Relaxed structures from a DFT study of Ta (Im-3m); in uniaxial strain normal to (111)

They can include metastable forms, forms that only their symmetry keeps from distorting, and reference structures, such as a clean host or a free molecule. Many lattices were held, and may come from another functional.

The crystal (Ta), relaxed in r2SCAN with its uniaxial tensile strain held at 1.2% and no other strain:
{"group": "R-3m", "cell": {"a": 4.671, "c": 2.895}, "sites": [["Ta", "3a", 0, 0, 0]]}

The crystal (Ta), relaxed in r2SCAN with its uniaxial tensile strain held at 3% and no other strain:
{"group": "R-3m", "cell": {"a": 4.671, "c": 2.946}, "sites": [["Ta", "3a", 0, 0, 0]]}

The crystal (Ta), relaxed in r2SCAN with its uniaxial tensile strain held at 6% and no other strain:
{"group": "R-3m", "cell": {"a": 4.671, "c": 3.032}, "sites": [["Ta", "3a", 0, 0, 0]]}

The crystal (Ta), relaxed in r2SCAN with its uniaxial tensile strain held at 9% and no other strain:
{"group": "R-3m", "cell": {"a": 4.671, "c": 3.118}, "sites": [["Ta", "3a", 0, 0, 0]]}

The crystal (Ta), relaxed in r2SCAN with its uniaxial tensile strain held at 12% and no other strain:
{"group": "R-3m", "cell": {"a": 4.671, "c": 3.204}, "sites": [["Ta", "3a", 0, 0, 0]]}

The crystal (Ta), relaxed in r2SCAN with its uniaxial tensile strain held at 15% and no other strain:
{"group": "R-3m", "cell": {"a": 4.671, "c": 3.289}, "sites": [["Ta", "3a", 0, 0, 0]]}

The crystal (Ta), relaxed in r2SCAN with its uniaxial tensile strain held at 18% and no other strain:
{"group": "R-3m", "cell": {"a": 4.671, "c": 3.375}, "sites": [["Ta", "3a", 0, 0, 0]]}

The crystal (Ta), relaxed in r2SCAN with its uniaxial tensile strain held at 21% and no other strain:
{"group": "R-3m", "cell": {"a": 4.671, "c": 3.461}, "sites": [["Ta", "3a", 0, 0, 0]]}

The crystal (Ta), relaxed in r2SCAN with its uniaxial tensile strain held at 24% and no other strain:
{"group": "R-3m", "cell": {"a": 4.671, "c": 3.547}, "sites": [["Ta", "3a", 0, 0, 0]]}

The crystal (Ta), relaxed in r2SCAN with its uniaxial tensile strain held at 27% and no other strain:
{"group": "R-3m", "cell": {"a": 4.671, "c": 3.633}, "sites": [["Ta", "3a", 0, 0, 0]]}

The crystal (Ta), relaxed in r2SCAN with its uniaxial tensile strain held at 30% and no other strain:
{"group": "R-3m", "cell": {"a": 4.671, "c": 3.719}, "sites": [["Ta", "3a", 0, 0, 0]]}

The crystal (Ta), relaxed in r2SCAN with its uniaxial tensile strain held at 33% and no other strain:
{"group": "R-3m", "cell": {"a": 4.671, "c": 3.804}, "sites": [["Ta", "3a", 0, 0, 0]]}

The crystal (Ta), relaxed in r2SCAN with its uniaxial tensile strain held at 36% and no other strain:
{"group": "R-3m", "cell": {"a": 4.671, "c": 3.89}, "sites": [["Ta", "3a", 0, 0, 0]]}

The crystal (Ta), relaxed in r2SCAN with its uniaxial tensile strain held at 39% and no other strain:
{"group": "R-3m", "cell": {"a": 4.671, "c": 3.976}, "sites": [["Ta", "3a", 0, 0, 0]]}

The crystal (Ta), relaxed in r2SCAN with its uniaxial tensile strain held at 42% and no other strain:
{"group": "R-3m", "cell": {"a": 4.671, "c": 4.062}, "sites": [["Ta", "3a", 0, 0, 0]]}

The crystal (Ta), relaxed in r2SCAN with its uniaxial tensile strain held at 45% and no other strain:
{"group": "R-3m", "cell": {"a": 4.671, "c": 4.148}, "sites": [["Ta", "3a", 0, 0, 0]]}

The crystal (Ta), relaxed in r2SCAN with its uniaxial tensile strain held at 48% and no other strain:
{"group": "R-3m", "cell": {"a": 4.671, "c": 4.233}, "sites": [["Ta", "3a", 0, 0, 0]]}

The crystal (Ta), relaxed in r2SCAN with its uniaxial tensile strain held at 51% and no other strain:
{"group": "R-3m", "cell": {"a": 4.671, "c": 4.319}, "sites": [["Ta", "3a", 0, 0, 0]]}

The crystal (Ta), relaxed in r2SCAN with its uniaxial tensile strain held at 54% and no other strain:
{"group": "R-3m", "cell": {"a": 4.671, "c": 4.405}, "sites": [["Ta", "3a", 0, 0, 0]]}

The crystal (Ta), relaxed in PBEsol with its uniaxial tensile strain held at 1.2% and no other strain:
{"group": "R-3m", "cell": {"a": 4.639, "c": 2.875}, "sites": [["Ta", "3a", 0, 0, 0]]}

The crystal (Ta), relaxed in PBEsol with its uniaxial tensile strain held at 3% and no other strain:
{"group": "R-3m", "cell": {"a": 4.639, "c": 2.926}, "sites": [["Ta", "3a", 0, 0, 0]]}

The crystal (Ta), relaxed in PBEsol with its uniaxial tensile strain held at 6% and no other strain:
{"group": "R-3m", "cell": {"a": 4.639, "c": 3.011}, "sites": [["Ta", "3a", 0, 0, 0]]}

The crystal (Ta), relaxed in PBEsol with its uniaxial tensile strain held at 9% and no other strain:
{"group": "R-3m", "cell": {"a": 4.639, "c": 3.096}, "sites": [["Ta", "3a", 0, 0, 0]]}

The crystal (Ta), relaxed in PBEsol with its uniaxial tensile strain held at 12% and no other strain:
{"group": "R-3m", "cell": {"a": 4.639, "c": 3.182}, "sites": [["Ta", "3a", 0, 0, 0]]}

The crystal (Ta), relaxed in PBEsol with its uniaxial tensile strain held at 15% and no other strain:
{"group": "R-3m", "cell": {"a": 4.639, "c": 3.267}, "sites": [["Ta", "3a", 0, 0, 0]]}

The crystal (Ta), relaxed in PBEsol with its uniaxial tensile strain held at 18% and no other strain:
{"group": "R-3m", "cell": {"a": 4.639, "c": 3.352}, "sites": [["Ta", "3a", 0, 0, 0]]}

The crystal (Ta), relaxed in PBEsol with its uniaxial tensile strain held at 21% and no other strain:
{"group": "R-3m", "cell": {"a": 4.639, "c": 3.437}, "sites": [["Ta", "3a", 0, 0, 0]]}

The crystal (Ta), relaxed in PBEsol with its uniaxial tensile strain held at 24% and no other strain:
{"group": "R-3m", "cell": {"a": 4.639, "c": 3.523}, "sites": [["Ta", "3a", 0, 0, 0]]}

The crystal (Ta), relaxed in PBEsol with its uniaxial tensile strain held at 27% and no other strain:
{"group": "R-3m", "cell": {"a": 4.639, "c": 3.608}, "sites": [["Ta", "3a", 0, 0, 0]]}

The crystal (Ta), relaxed in PBEsol with its uniaxial tensile strain held at 30% and no other strain:
{"group": "R-3m", "cell": {"a": 4.639, "c": 3.693}, "sites": [["Ta", "3a", 0, 0, 0]]}

The crystal (Ta), relaxed in PBEsol with its uniaxial tensile strain held at 33% and no other strain:
{"group": "R-3m", "cell": {"a": 4.639, "c": 3.778}, "sites": [["Ta", "3a", 0, 0, 0]]}

The crystal (Ta), relaxed in PBEsol with its uniaxial tensile strain held at 36% and no other strain:
{"group": "R-3m", "cell": {"a": 4.639, "c": 3.863}, "sites": [["Ta", "3a", 0, 0, 0]]}

The crystal (Ta), relaxed in PBEsol with its uniaxial tensile strain held at 39% and no other strain:
{"group": "R-3m", "cell": {"a": 4.639, "c": 3.949}, "sites": [["Ta", "3a", 0, 0, 0]]}

The crystal (Ta), relaxed in PBEsol with its uniaxial tensile strain held at 42% and no other strain:
{"group": "R-3m", "cell": {"a": 4.639, "c": 4.034}, "sites": [["Ta", "3a", 0, 0, 0]]}

The crystal (Ta), relaxed in PBEsol with its uniaxial tensile strain held at 45% and no other strain:
{"group": "R-3m", "cell": {"a": 4.639, "c": 4.119}, "sites": [["Ta", "3a", 0, 0, 0]]}

The crystal (Ta), relaxed in PBEsol with its uniaxial tensile strain held at 48% and no other strain:
{"group": "R-3m", "cell": {"a": 4.639, "c": 4.204}, "sites": [["Ta", "3a", 0, 0, 0]]}

The crystal (Ta), relaxed in PBEsol with its uniaxial tensile strain held at 51% and no other strain:
{"group": "R-3m", "cell": {"a": 4.639, "c": 4.29}, "sites": [["Ta", "3a", 0, 0, 0]]}

The crystal (Ta), relaxed in PBEsol with its uniaxial tensile strain held at 54% and no other strain:
{"group": "R-3m", "cell": {"a": 4.639, "c": 4.375}, "sites": [["Ta", "3a", 0, 0, 0]]}

The crystal (Ta), relaxed in RPBE with its uniaxial tensile strain held at 1.2% and no other strain:
{"group": "R-3m", "cell": {"a": 4.72, "c": 2.925}, "sites": [["Ta", "3a", 0, 0, 0]]}

The crystal (Ta), relaxed in RPBE with its uniaxial tensile strain held at 3% and no other strain:
{"group": "R-3m", "cell": {"a": 4.72, "c": 2.977}, "sites": [["Ta", "3a", 0, 0, 0]]}

The crystal (Ta), relaxed in RPBE with its uniaxial tensile strain held at 6% and no other strain:
{"group": "R-3m", "cell": {"a": 4.72, "c": 3.064}, "sites": [["Ta", "3a", 0, 0, 0]]}

The crystal (Ta), relaxed in RPBE with its uniaxial tensile strain held at 9% and no other strain:
{"group": "R-3m", "cell": {"a": 4.72, "c": 3.15}, "sites": [["Ta", "3a", 0, 0, 0]]}

The crystal (Ta), relaxed in RPBE with its uniaxial tensile strain held at 12% and no other strain:
{"group": "R-3m", "cell": {"a": 4.72, "c": 3.237}, "sites": [["Ta", "3a", 0, 0, 0]]}

The crystal (Ta), relaxed in RPBE with its uniaxial tensile strain held at 15% and no other strain:
{"group": "R-3m", "cell": {"a": 4.72, "c": 3.324}, "sites": [["Ta", "3a", 0, 0, 0]]}

The crystal (Ta), relaxed in RPBE with its uniaxial tensile strain held at 18% and no other strain:
{"group": "R-3m", "cell": {"a": 4.72, "c": 3.411}, "sites": [["Ta", "3a", 0, 0, 0]]}

The crystal (Ta), relaxed in RPBE with its uniaxial tensile strain held at 21% and no other strain:
{"group": "R-3m", "cell": {"a": 4.72, "c": 3.497}, "sites": [["Ta", "3a", 0, 0, 0]]}

The crystal (Ta), relaxed in RPBE with its uniaxial tensile strain held at 24% and no other strain:
{"group": "R-3m", "cell": {"a": 4.72, "c": 3.584}, "sites": [["Ta", "3a", 0, 0, 0]]}

The crystal (Ta), relaxed in RPBE with its uniaxial tensile strain held at 27% and no other strain:
{"group": "R-3m", "cell": {"a": 4.72, "c": 3.671}, "sites": [["Ta", "3a", 0, 0, 0]]}

The crystal (Ta), relaxed in RPBE with its uniaxial tensile strain held at 30% and no other strain:
{"group": "R-3m", "cell": {"a": 4.72, "c": 3.757}, "sites": [["Ta", "3a", 0, 0, 0]]}

The crystal (Ta), relaxed in RPBE with its uniaxial tensile strain held at 33% and no other strain:
{"group": "R-3m", "cell": {"a": 4.72, "c": 3.844}, "sites": [["Ta", "3a", 0, 0, 0]]}

The crystal (Ta), relaxed in RPBE with its uniaxial tensile strain held at 36% and no other strain:
{"group": "R-3m", "cell": {"a": 4.72, "c": 3.931}, "sites": [["Ta", "3a", 0, 0, 0]]}

The crystal (Ta), relaxed in RPBE with its uniaxial tensile strain held at 39% and no other strain:
{"group": "R-3m", "cell": {"a": 4.72, "c": 4.018}, "sites": [["Ta", "3a", 0, 0, 0]]}

The crystal (Ta), relaxed in RPBE with its uniaxial tensile strain held at 42% and no other strain:
{"group": "R-3m", "cell": {"a": 4.72, "c": 4.104}, "sites": [["Ta", "3a", 0, 0, 0]]}

The crystal (Ta), relaxed in RPBE with its uniaxial tensile strain held at 45% and no other strain:
{"group": "R-3m", "cell": {"a": 4.72, "c": 4.191}, "sites": [["Ta", "3a", 0, 0, 0]]}

The crystal (Ta), relaxed in RPBE with its uniaxial tensile strain held at 48% and no other strain:
{"group": "R-3m", "cell": {"a": 4.72, "c": 4.278}, "sites": [["Ta", "3a", 0, 0, 0]]}

The crystal (Ta), relaxed in RPBE with its uniaxial tensile strain held at 51% and no other strain:
{"group": "R-3m", "cell": {"a": 4.72, "c": 4.364}, "sites": [["Ta", "3a", 0, 0, 0]]}

The crystal (Ta), relaxed in RPBE with its uniaxial tensile strain held at 54% and no other strain:
{"group": "R-3m", "cell": {"a": 4.72, "c": 4.451}, "sites": [["Ta", "3a", 0, 0, 0]]}
